Relaxed structures from a DFT study of Al on Ga's site at the threading edge (a-type) dislocation in GaN (P63mc)

They can include metastable forms and reference structures, such as a clean host or a free molecule. Learned potentials proposed many of the starting structures, and made any amorphous part.

The defect in the dipole's cell (AlGa339N340), relaxed in r2SCAN:
680
Lattice="27.1054 0 -0.0001 1.511 27.6512 -0.0001 0 0 10.3674" pbc="T T T"
Ga 16.189 1.613 -0.001
Ga 22.859 1.603 -0.001
Ga 12.821 1.768 0
Ga 26.246 1.753 0
Ga 2.554 1.934 0
Ga 9.427 1.945 0
Ga 4.121 4.734 0.001
Ga 7.867 4.752 0.001
Ga 17.975 9.811 0.001
Ga 21.074 9.776 0.001
Ga 14.911 9.946 0.001
Ga 24.165 9.854 0.002
Ga 27.194 10.046 0.001
Ga 11.896 10.132 0.001
Ga 19.52 12.549 0.002
Ga 22.578 12.571 0.002
Ga 16.497 12.695 0.001
Ga 25.588 12.766 0.001
Ga 13.502 12.899 0.001
Ga 1.444 13.058 -0.001
Ga 10.527 13.125 0.001
Ga 4.452 13.266 0
Ga 7.514 13.287 0
Ga 18.053 15.423 0.001
Ga 24.02 15.466 0.001
Ga 15.08 15.667 0.001
Ga 26.979 15.769 0.001
Ga 12.081 15.865 0.003
Ga 2.894 15.974 0.003
Ga 9.047 16.016 0.003
Ga 5.969 16.056 0.002
Ga 16.737 18.417 0.006
Ga 25.324 18.477 0.006
Ga 13.704 18.606 0.004
Ga 1.268 18.684 0.004
Ga 10.625 18.748 0.004
Ga 4.376 18.796 0.003
Ga 7.507 18.816 0.003
Ga 18.852 21.11 0.002
Ga 23.207 21.132 0.001
Ga 15.578 21.286 0
Ga 26.497 21.332 0
Ga 12.341 21.447 0
Ga 2.652 21.488 0
Ga 9.118 21.541 0.001
Ga 5.891 21.557 0.001
Ga 21.031 23.697 0.005
Ga 17.528 23.895 0.005
Ga 24.543 23.913 0.005
Ga 14.146 24.076 0
Ga 27.946 24.1 0.001
Ga 4.195 24.242 0
Ga 10.809 24.226 0
Ga 7.506 24.284 0
Ga 19.346 26.492 -0.001
Ga 22.718 26.494 -0.001
Ga 15.942 26.661 0.002
Ga 26.138 26.664 0.002
Ga 2.441 26.841 0.001
Ga 12.555 26.837 0.001
Ga 5.834 26.992 -0.001
Ga 9.176 26.991 -0.001
N 17.977 9.819 1.947
N 21.078 9.782 1.946
N 24.17 9.861 1.945
N 14.906 9.957 1.948
N 11.878 10.147 1.946
N 27.211 10.055 1.944
N 3.035 10.377 1.925
N 8.943 10.419 1.925
N 5.988 10.651 1.901
N 19.527 12.565 1.938
N 22.573 12.585 1.937
N 16.503 12.707 1.942
N 25.582 12.776 1.94
N 13.509 12.918 1.946
N 1.435 13.068 1.938
N 10.533 13.137 1.94
N 4.438 13.294 1.931
N 7.526 13.316 1.931
N 21.037 15.299 1.91
N 18.047 15.431 1.934
N 24.022 15.473 1.933
N 15.084 15.687 1.945
N 26.973 15.784 1.942
N 12.088 15.882 1.945
N 2.886 15.991 1.941
N 9.058 16.033 1.942
N 5.97 16.07 1.941
N 19.575 18.107 1.9
N 22.485 18.123 1.899
N 16.695 18.441 1.943
N 25.362 18.498 1.942
N 13.686 18.622 1.946
N 1.283 18.696 1.945
N 4.382 18.802 1.947
N 7.51 18.822 1.947
N 10.624 18.758 1.947
N 18.59 21.153 1.931
N 23.463 21.173 1.93
N 26.578 21.341 1.949
N 19.521 1.532 1.964
N 16.193 1.588 1.965
N 22.857 1.575 1.965
N 12.819 1.746 1.965
N 26.249 1.726 1.964
N 2.559 1.909 1.967
N 9.422 1.924 1.968
N 5.994 2.086 1.974
N 17.882 4.28 1.96
N 21.164 4.265 1.96
N 24.472 4.336 1.961
N 14.587 4.372 1.962
N 0.73 4.495 1.964
N 11.243 4.535 1.965
N 4.167 4.707 1.973
N 7.818 4.726 1.973
N 19.524 7.011 1.954
N 22.733 7.032 1.954
N 16.323 7.076 1.955
N 25.955 7.145 1.955
N 13.121 7.214 1.956
N 2.092 7.36 1.953
N 9.893 7.413 1.954
N 5.211 7.796 1.952
N 6.78 7.807 1.953
N 15.493 21.3 1.95
N 12.317 21.448 1.953
N 2.677 21.483 1.953
N 9.114 21.537 1.954
N 5.898 21.551 1.954
N 21.031 23.638 1.982
N 17.514 23.884 1.97
N 24.556 23.898 1.969
N 14.138 24.062 1.962
N 27.954 24.08 1.961
N 4.197 24.223 1.961
N 10.809 24.21 1.961
N 7.507 24.268 1.961
N 19.351 26.461 1.97
N 22.714 26.461 1.97
N 15.941 26.637 1.966
N 26.139 26.636 1.966
N 2.441 26.813 1.964
N 12.555 26.814 1.965
N 5.83 26.967 1.967
N 9.18 26.967 1.967
Ga 19.915 19.93 2.494
Ga 22.142 19.946 2.493
Ga 17.85 0.673 2.591
Ga 21.192 0.672 2.591
Ga 14.472 0.827 2.593
Ga 24.584 0.823 2.593
Ga 0.887 0.999 2.594
Ga 11.085 1.003 2.594
Ga 4.307 1.17 2.591
Ga 7.68 1.172 2.591
Ga 16.217 3.438 2.592
Ga 19.52 3.381 2.592
Ga 22.83 3.423 2.592
Ga 12.882 3.588 2.592
Ga 26.185 3.565 2.592
Ga 2.482 3.75 2.597
Ga 9.499 3.768 2.596
Ga 5.995 3.966 2.597
Ga 17.908 6.124 2.593
Ga 21.135 6.108 2.592
Ga 14.686 6.218 2.592
Ga 24.373 6.177 2.592
Ga 0.528 6.332 2.591
Ga 11.449 6.378 2.591
Ga 3.818 6.531 2.593
Ga 8.175 6.553 2.594
Ga 16.402 8.918 2.596
Ga 19.52 8.85 2.595
Ga 22.65 8.87 2.595
Ga 25.757 8.982 2.596
Ga 13.324 9.058 2.596
Ga 1.7 9.187 2.597
Ga 10.291 9.247 2.597
Ga 4.611 9.553 2.59
Ga 7.378 9.57 2.59
Ga 21.057 11.61 2.594
Ga 17.98 11.651 2.595
Ga 24.13 11.693 2.594
Ga 14.945 11.8 2.595
Ga 27.152 11.897 2.593
Ga 11.946 11.999 2.593
Ga 3.007 12.198 2.593
Ga 8.973 12.241 2.593
Ga 5.988 12.407 2.592
Ga 19.515 14.382 2.59
Ga 22.571 14.402 2.59
Ga 16.499 14.54 2.592
Ga 25.582 14.607 2.591
Ga 13.525 14.767 2.593
Ga 1.437 14.899 2.593
Ga 10.53 14.97 2.593
Ga 4.446 15.099 2.595
Ga 7.507 15.12 2.595
Ga 21.036 17.091 2.574
Ga 18.061 17.249 2.587
Ga 24.01 17.29 2.587
Ga 15.132 17.532 2.593
Ga 26.936 17.619 2.593
Ga 12.116 17.719 2.593
Ga 2.86 17.813 2.594
Ga 5.952 17.891 2.594
Ga 9.053 17.856 2.594
Ga 16.984 20.263 2.588
Ga 25.08 20.313 2.588
Ga 13.86 20.454 2.588
Ga 28.221 20.518 2.588
Ga 4.306 20.629 2.59
Ga 10.693 20.588 2.59
Ga 7.504 20.65 2.591
Ga 19.16 22.911 2.593
Ga 22.904 22.929 2.593
Ga 15.764 23.119 2.586
Ga 26.315 23.156 2.586
Ga 2.561 23.311 2.589
Ga 12.434 23.279 2.588
Ga 5.864 23.384 2.59
Ga 9.145 23.372 2.59
Ga 21.031 25.544 2.589
Ga 17.6 25.718 2.591
Ga 24.471 25.73 2.592
Ga 14.207 25.896 2.591
Ga 27.884 25.911 2.592
Ga 4.166 26.062 2.591
Ga 7.506 26.111 2.591
Ga 10.837 26.052 2.591
N 17.912 6.128 4.546
N 21.128 6.114 4.546
N 14.711 6.217 4.545
N 24.348 6.182 4.545
N 0.447 6.323 4.541
N 11.534 6.364 4.542
N 3.561 6.49 4.522
N 8.438 6.51 4.523
N 19.516 8.844 4.539
N 16.404 8.908 4.539
N 22.643 8.864 4.538
N 13.341 9.042 4.538
N 25.741 8.97 4.536
N 1.662 9.167 4.532
N 10.333 9.223 4.534
N 4.539 9.538 4.503
N 7.453 9.555 4.503
N 17.97 11.634 4.534
N 21.057 11.597 4.533
N 24.139 11.676 4.533
N 14.939 11.784 4.536
N 27.158 11.881 4.533
N 11.943 11.978 4.537
N 3.004 12.192 4.524
N 8.979 12.235 4.525
N 5.989 12.371 4.513
N 19.504 14.353 4.524
N 22.584 14.374 4.523
N 16.494 14.528 4.531
N 25.59 14.597 4.529
N 13.518 14.747 4.538
N 1.444 14.889 4.532
N 10.523 14.958 4.535
N 4.453 15.083 4.529
N 7.5 15.104 4.53
N 21.038 17.014 4.487
N 18.087 17.247 4.518
N 23.987 17.29 4.517
N 15.15 17.518 4.539
N 26.919 17.61 4.536
N 12.121 17.709 4.54
N 2.855 17.806 4.538
N 9.05 17.848 4.539
N 5.948 17.885 4.538
N 20.245 19.852 4.547
N 21.815 19.862 4.547
N 17.134 20.251 4.546
N 24.933 20.304 4.544
N 13.906 20.451 4.548
N 28.176 20.52 4.547
N 4.292 20.634 4.546
N 10.704 20.589 4.547
N 7.502 20.655 4.546
N 17.847 0.697 4.559
N 21.195 0.697 4.559
N 14.472 0.85 4.557
N 24.584 0.851 4.556
N 0.886 1.028 4.558
N 11.086 1.027 4.558
N 4.312 1.203 4.562
N 7.676 1.203 4.562
N 19.519 3.396 4.553
N 22.828 3.442 4.553
N 16.218 3.454 4.553
N 12.889 3.602 4.554
N 26.176 3.584 4.553
N 2.469 3.765 4.561
N 9.513 3.779 4.561
N 5.995 4.026 4.574
N 19.209 22.936 4.566
N 22.858 22.956 4.565
N 15.784 23.129 4.557
N 26.295 23.17 4.556
N 2.553 23.329 4.553
N 12.44 23.293 4.553
N 5.861 23.4 4.552
N 9.145 23.386 4.552
N 21.032 25.577 4.566
N 17.605 25.739 4.56
N 24.466 25.754 4.559
N 14.209 25.918 4.557
N 27.881 25.938 4.556
N 4.169 26.09 4.557
N 7.505 26.133 4.556
N 10.834 26.076 4.557
Ga 4.884 7.714 5.087
Ga 7.111 7.73 5.088
Ga 16.189 1.613 5.183
Ga 19.521 1.554 5.182
Ga 22.859 1.603 5.183
Ga 12.821 1.768 5.183
Ga 26.246 1.753 5.183
Ga 2.554 1.934 5.184
Ga 9.427 1.945 5.183
Ga 5.995 2.12 5.181
Ga 17.882 4.294 5.182
Ga 21.162 4.281 5.182
Ga 14.593 4.386 5.18
Ga 24.465 4.354 5.18
Ga 0.71 4.509 5.178
Ga 11.263 4.545 5.178
Ga 4.121 4.734 5.185
Ga 7.867 4.752 5.185
Ga 19.522 7.016 5.182
Ga 22.72 7.037 5.182
Ga 16.335 7.077 5.182
Ga 25.91 7.147 5.18
Ga 13.167 7.211 5.179
Ga 1.945 7.352 5.18
Ga 10.043 7.401 5.18
Ga 17.975 9.81 5.186
Ga 21.074 9.776 5.185
Ga 14.911 9.946 5.185
Ga 24.165 9.853 5.186
Ga 27.194 10.046 5.185
Ga 11.896 10.132 5.185
Ga 3.012 10.376 5.18
Ga 8.969 10.416 5.18
Ga 5.99 10.575 5.168
Ga 19.52 12.548 5.186
Ga 22.579 12.57 5.186
Ga 16.497 12.696 5.185
Ga 25.588 12.766 5.184
Ga 13.502 12.899 5.185
Ga 1.444 13.058 5.183
Ga 10.527 13.125 5.185
Ga 4.452 13.266 5.183
Ga 7.514 13.287 5.184
Ga 21.038 15.264 5.193
Ga 18.053 15.424 5.183
Ga 24.019 15.467 5.183
Ga 15.081 15.666 5.186
Ga 26.979 15.768 5.185
Ga 12.082 15.865 5.187
Ga 2.894 15.974 5.186
Ga 9.047 16.016 5.187
Ga 5.969 16.056 5.186
Ga 19.651 18.089 5.191
Ga 22.412 18.106 5.192
Ga 16.737 18.418 5.188
Ga 25.324 18.478 5.188
Ga 13.704 18.606 5.188
Ga 1.267 18.684 5.188
Ga 10.625 18.748 5.188
Ga 4.376 18.796 5.187
Ga 7.507 18.816 5.187
Ga 18.852 21.109 5.185
Ga 23.207 21.131 5.184
Ga 15.578 21.286 5.183
Ga 26.497 21.332 5.183
Ga 12.341 21.447 5.184
Ga 2.652 21.488 5.184
Ga 9.118 21.541 5.185
Ga 5.891 21.557 5.184
Ga 21.031 23.697 5.189
Ga 17.528 23.894 5.188
Ga 24.543 23.913 5.189
Ga 14.146 24.076 5.184
Ga 27.946 24.1 5.184
Ga 4.195 24.242 5.184
Ga 10.809 24.226 5.184
Ga 7.506 24.284 5.184
Ga 19.346 26.492 5.183
Ga 22.718 26.494 5.183
Ga 15.942 26.661 5.185
Ga 26.138 26.664 5.186
Ga 2.441 26.841 5.185
Ga 12.555 26.837 5.184
Ga 5.834 26.992 5.183
Ga 9.176 26.991 5.183
N 19.521 1.532 7.148
N 16.193 1.588 7.149
N 22.857 1.575 7.149
N 12.819 1.746 7.149
N 26.249 1.726 7.148
N 17.882 4.28 7.144
N 21.164 4.266 7.143
N 24.472 4.336 7.145
N 14.587 4.372 7.145
N 0.729 4.495 7.147
N 11.243 4.535 7.148
N 19.524 7.012 7.138
N 22.733 7.033 7.138
N 16.323 7.077 7.139
N 25.954 7.146 7.139
N 13.121 7.214 7.14
N 2.092 7.36 7.136
N 9.893 7.413 7.138
N 5.211 7.796 7.136
N 6.78 7.807 7.137
N 17.979 9.821 7.131
N 21.078 9.784 7.129
N 24.169 9.863 7.129
N 14.906 9.957 7.132
N 11.878 10.147 7.13
N 27.211 10.055 7.127
N 3.035 10.377 7.109
N 8.943 10.419 7.109
N 5.988 10.651 7.085
N 19.529 12.571 7.121
N 22.57 12.592 7.121
N 16.503 12.707 7.126
N 25.582 12.776 7.123
N 13.509 12.918 7.13
N 1.435 13.068 7.122
N 10.533 13.138 7.123
N 4.438 13.294 7.114
N 7.526 13.316 7.115
N 21.037 15.344 7.119
N 18.045 15.428 7.115
N 24.025 15.47 7.113
N 15.084 15.687 7.129
N 26.973 15.784 7.126
N 12.088 15.882 7.128
N 2.885 15.991 7.124
N 9.058 16.033 7.126
N 5.97 16.07 7.125
N 19.607 18.078 7.109
N 22.453 18.094 7.109
N 16.703 18.439 7.126
N 25.354 18.495 7.124
N 13.689 18.622 7.13
N 1.28 18.695 7.129
N 4.381 18.802 7.13
N 7.51 18.822 7.131
N 10.625 18.758 7.131
N 18.591 21.147 7.114
N 23.462 21.167 7.114
N 15.494 21.299 7.134
N 26.577 21.34 7.133
N 12.317 21.447 7.137
N 2.677 21.483 7.137
N 9.114 21.537 7.138
N 5.898 21.551 7.138
N 14.138 24.061 7.146
N 27.954 24.08 7.145
N 4.197 24.222 7.145
N 10.809 24.21 7.145
N 7.507 24.268 7.145
N 15.942 26.636 7.15
N 26.139 26.635 7.15
N 2.441 26.813 7.148
N 12.555 26.814 7.148
N 2.559 1.909 7.151
N 9.422 1.924 7.152
N 5.994 2.086 7.158
N 4.167 4.707 7.156
N 7.818 4.726 7.157
N 21.031 23.636 7.166
N 17.515 23.882 7.153
N 24.555 23.896 7.153
N 19.351 26.46 7.154
N 22.713 26.46 7.154
N 5.83 26.967 7.15
N 9.18 26.967 7.151
Ga 19.916 19.923 7.677
Ga 22.141 19.938 7.676
Ga 17.851 0.673 7.775
Ga 21.192 0.672 7.775
Ga 14.473 0.826 7.776
Ga 24.584 0.823 7.776
Ga 0.887 0.999 7.777
Ga 11.085 1.003 7.777
Ga 4.307 1.17 7.775
Ga 7.681 1.172 7.775
Ga 16.218 3.438 7.775
Ga 19.52 3.381 7.775
Ga 22.83 3.423 7.775
Ga 12.882 3.588 7.776
Ga 26.185 3.565 7.776
Ga 2.482 3.75 7.78
Ga 9.499 3.768 7.78
Ga 5.995 3.966 7.781
Ga 17.909 6.124 7.776
Ga 21.135 6.109 7.776
Ga 14.686 6.218 7.776
Ga 24.373 6.177 7.776
Ga 0.528 6.332 7.775
Ga 11.45 6.378 7.775
Ga 3.818 6.531 7.776
Ga 8.175 6.553 7.777
Ga 16.403 8.919 7.779
Ga 19.52 8.851 7.778
Ga 22.649 8.871 7.779
Ga 25.756 8.983 7.78
Ga 13.324 9.058 7.78
Ga 1.7 9.187 7.781
Ga 10.292 9.247 7.781
Ga 4.611 9.553 7.774
Ga 7.378 9.57 7.774
Ga 21.057 11.613 7.778
Ga 17.982 11.655 7.778
Ga 24.128 11.696 7.778
Ga 14.946 11.8 7.778
Ga 27.152 11.896 7.777
Ga 11.947 11.999 7.777
Ga 3.007 12.198 7.776
Ga 8.973 12.241 7.776
Ga 5.988 12.407 7.776
Ga 19.519 14.39 7.773
Ga 22.567 14.411 7.773
Ga 16.499 14.539 7.776
Ga 25.582 14.606 7.775
Ga 13.525 14.767 7.776
Ga 1.437 14.899 7.776
Ga 10.53 14.97 7.777
Ga 4.446 15.099 7.778
Ga 7.507 15.12 7.778
Al 21.036 17.097 7.75
Ga 18.067 17.246 7.771
Ga 24.005 17.286 7.771
Ga 15.136 17.532 7.777
Ga 26.931 17.619 7.777
Ga 12.118 17.719 7.777
Ga 2.858 17.813 7.778
Ga 5.951 17.891 7.777
Ga 9.053 17.857 7.777
Ga 16.984 20.262 7.773
Ga 25.08 20.311 7.773
Ga 13.86 20.453 7.771
Ga 28.22 20.518 7.772
Ga 4.306 20.629 7.774
Ga 10.693 20.588 7.774
Ga 7.504 20.65 7.774
Ga 19.161 22.907 7.777
Ga 22.903 22.925 7.777
Ga 15.764 23.118 7.77
Ga 26.315 23.155 7.77
Ga 2.56 23.311 7.772
Ga 12.434 23.279 7.772
Ga 5.864 23.384 7.774
Ga 9.145 23.371 7.773
Ga 21.031 25.543 7.773
Ga 17.6 25.717 7.775
Ga 24.47 25.728 7.775
Ga 14.207 25.895 7.775
Ga 27.884 25.911 7.775
Ga 4.166 26.062 7.775
Ga 7.506 26.111 7.774
Ga 10.838 26.052 7.775
N 21.038 17.018 9.618
N 17.847 0.697 9.742
N 21.195 0.697 9.742
N 14.472 0.85 9.74
N 24.584 0.851 9.74
N 0.886 1.028 9.742
N 11.086 1.027 9.742
N 4.312 1.204 9.746
N 7.676 1.203 9.746
N 19.519 3.397 9.737
N 22.828 3.442 9.736
N 16.218 3.454 9.737
N 12.889 3.603 9.737
N 26.176 3.584 9.737
N 2.469 3.765 9.745
N 9.513 3.779 9.745
N 17.913 6.128 9.73
N 21.128 6.114 9.729
N 14.711 6.217 9.729
N 24.348 6.182 9.728
N 0.447 6.323 9.725
N 11.534 6.364 9.726
N 3.561 6.49 9.706
N 8.438 6.51 9.706
N 19.517 8.844 9.723
N 16.404 8.908 9.723
N 22.643 8.864 9.722
N 13.341 9.042 9.722
N 25.741 8.97 9.72
N 1.662 9.167 9.716
N 10.333 9.223 9.718
N 4.539 9.538 9.686
N 7.453 9.555 9.687
N 17.97 11.635 9.717
N 21.057 11.597 9.717
N 24.139 11.676 9.716
N 14.939 11.783 9.72
N 27.158 11.881 9.717
N 11.943 11.978 9.721
N 3.004 12.192 9.708
N 8.979 12.235 9.709
N 5.989 12.371 9.697
N 19.501 14.353 9.705
N 22.588 14.374 9.704
N 16.493 14.527 9.715
N 25.591 14.596 9.714
N 13.517 14.747 9.721
N 1.444 14.889 9.716
N 10.523 14.958 9.718
N 4.453 15.083 9.713
N 7.5 15.104 9.713
N 18.083 17.244 9.701
N 23.992 17.286 9.7
N 15.15 17.519 9.722
N 26.919 17.611 9.719
N 12.121 17.709 9.724
N 2.855 17.806 9.721
N 9.05 17.848 9.722
N 5.948 17.885 9.721
N 20.246 19.859 9.726
N 21.815 19.87 9.726
N 17.135 20.251 9.73
N 24.933 20.304 9.729
N 13.906 20.451 9.732
N 28.176 20.52 9.731
N 4.292 20.634 9.73
N 10.704 20.59 9.731
N 7.502 20.655 9.73
N 19.208 22.937 9.749
N 22.858 22.956 9.748
N 15.784 23.129 9.74
N 26.295 23.169 9.739
N 2.553 23.329 9.736
N 12.44 23.293 9.737
N 5.862 23.4 9.735
N 9.145 23.386 9.736
N 21.032 25.577 9.75
N 17.605 25.739 9.743
N 24.466 25.754 9.743
N 14.209 25.918 9.74
N 27.881 25.938 9.74
N 4.169 26.09 9.74
N 7.505 26.133 9.74
N 10.834 26.076 9.741
N 5.995 4.026 9.757
Ga 4.884 7.714 10.27
Ga 7.111 7.73 10.271
Ga 19.521 1.554 10.366
Ga 5.995 2.12 10.364
Ga 17.882 4.294 10.365
Ga 21.162 4.281 10.365
Ga 14.593 4.386 10.364
Ga 24.465 4.354 10.364
Ga 0.71 4.509 10.362
Ga 11.263 4.545 10.361
Ga 19.522 7.016 10.366
Ga 22.719 7.037 10.365
Ga 16.335 7.077 10.365
Ga 25.91 7.147 10.363
Ga 13.167 7.211 10.363
Ga 1.945 7.352 10.364
Ga 10.043 7.401 10.364
Ga 3.012 10.376 10.363
Ga 8.969 10.416 10.364
Ga 5.99 10.575 10.352
Ga 21.038 15.272 10.354
Ga 19.655 18.089 10.352
Ga 22.409 18.106 10.353
